Relaxed structures from a DFT study of a free-standing (100) film of 6 cation layers cut from polar orthorhombic (Pca21) ZrO2; polar axis c, with 2 × (O replaced by NH) on each face per 26 Å² cell

They can include metastable forms, forms that only their symmetry keeps from distorting, and reference structures, such as a clean host or a free molecule. Many lattices were held, and may come from another functional. Learned potentials proposed many of the starting structures, and made any amorphous part.

A film (4 H, 4 N, 20 O and 12 Zr atoms), relaxed in r2SCAN+rVV10:
40
Lattice="5.0622 0 0 0 5.0847 0 0 0 31.2" pbc="T T F"
H 4.639 4.839 7.01
H 0.69 0.883 7.367
N 0.069 0.188 7.793
O 2.427 2.438 7.902
Zr 1.351 3.722 8.97
Zr 3.621 1.33 9.175
O 4.746 2.977 9.688
N 2.357 0.004 10.043
O 2.395 2.544 10.535
O 4.782 0.491 10.818
Zr 3.705 3.872 11.478
Zr 1.343 1.238 11.782
O 0.322 3.062 12.325
O 2.703 0.004 12.83
O 2.692 2.543 13.11
O 0.297 0.502 13.527
Zr 1.322 3.788 14.114
Zr 3.695 1.262 14.439
O 4.72 3.051 15.003
O 2.332 5.074 15.461
O 2.332 2.531 15.738
O 4.72 0.508 16.196
Zr 3.695 3.804 16.761
Zr 1.323 1.245 17.085
O 0.298 3.045 17.673
O 2.693 0 18.089
O 2.704 2.546 18.369
O 0.323 0.519 18.875
Zr 1.344 3.78 19.418
Zr 3.706 1.329 19.721
O 4.783 3.032 20.382
O 2.397 0.001 20.665
N 2.358 2.545 21.156
O 4.748 0.434 21.511
Zr 3.622 3.872 22.024
Zr 1.353 1.178 22.23
O 2.428 4.979 23.298
N 0.07 2.73 23.406
H 0.692 3.425 23.832
H 4.64 2.297 24.19

A film (4 H, 4 N, 20 O and 12 Zr atoms), relaxed in r2SCAN+rVV10:
40
Lattice="5.0622 0 0 0 5.0847 0 0 0 31.2" pbc="T T F"
H 4.655 4.84 6.99
H 0.706 0.882 7.351
N 0.084 0.186 7.775
O 2.441 2.435 7.884
Zr 1.365 3.719 8.951
Zr 3.635 1.327 9.157
O 4.761 2.973 9.672
N 2.371 0 10.025
O 2.41 2.541 10.518
O 4.797 0.486 10.798
Zr 3.721 3.868 11.461
Zr 1.357 1.235 11.764
O 0.336 3.057 12.309
O 2.717 0.002 12.812
O 2.708 2.541 13.094
O 0.31 0.495 13.505
Zr 1.339 3.785 14.098
Zr 3.707 1.255 14.42
O 4.743 3.037 14.994
O 2.348 5.069 15.445
O 2.353 2.528 15.722
O 4.738 0.495 16.165
Zr 3.722 3.794 16.743
Zr 1.325 1.245 17.068
O 0.307 3.02 17.673
O 2.709 0 18.074
O 2.727 2.55 18.351
O 0.314 0.465 18.819
Zr 1.398 3.802 19.411
Zr 3.691 1.278 19.689
O 4.946 2.852 20.439
O 2.379 0.036 20.68
N 2.463 2.589 21.089
O 4.778 0.344 21.405
Zr 3.774 3.812 22.017
Zr 1.178 1.468 22.108
O 0.016 2.76 23.157
N 2.375 0.032 23.457
H 1.706 4.5 23.927
H 2.902 0.474 24.21

A film (4 H, 4 N, 20 O and 12 Zr atoms), relaxed in r2SCAN+rVV10:
40
Lattice="5.0622 0 0 0 5.0847 0 0 0 31.2" pbc="T T F"
H 2.923 3.049 6.98
H 1.727 1.988 7.253
N 2.394 2.602 7.729
O 0.03 0.236 8.025
Zr 1.193 4.036 9.082
Zr 3.791 1.292 9.165
O 4.799 2.901 9.783
N 2.484 0.069 10.096
O 2.397 2.601 10.505
O 4.97 0.323 10.74
Zr 3.711 3.84 11.495
Zr 1.416 1.279 11.772
O 0.33 3.023 12.369
O 2.744 0.028 12.832
O 2.728 2.563 13.11
O 0.323 0.491 13.505
Zr 1.347 3.808 14.117
Zr 3.739 1.267 14.439
O 4.767 3.045 15.026
O 2.374 0.003 15.462
O 2.374 2.545 15.74
O 4.767 0.502 16.175
Zr 3.739 3.81 16.762
Zr 1.347 1.265 17.084
O 0.324 3.034 17.696
O 2.728 0.021 18.091
O 2.745 2.571 18.369
O 0.331 0.481 18.833
Zr 1.417 3.822 19.429
Zr 3.712 1.298 19.706
O 4.971 2.866 20.461
O 2.398 0.059 20.696
N 2.485 2.612 21.106
O 4.8 0.36 21.418
Zr 3.793 3.834 22.036
Zr 1.194 1.493 22.12
O 0.032 2.779 23.176
N 2.397 0.06 23.472
H 1.73 4.532 23.95
H 2.928 0.508 24.22
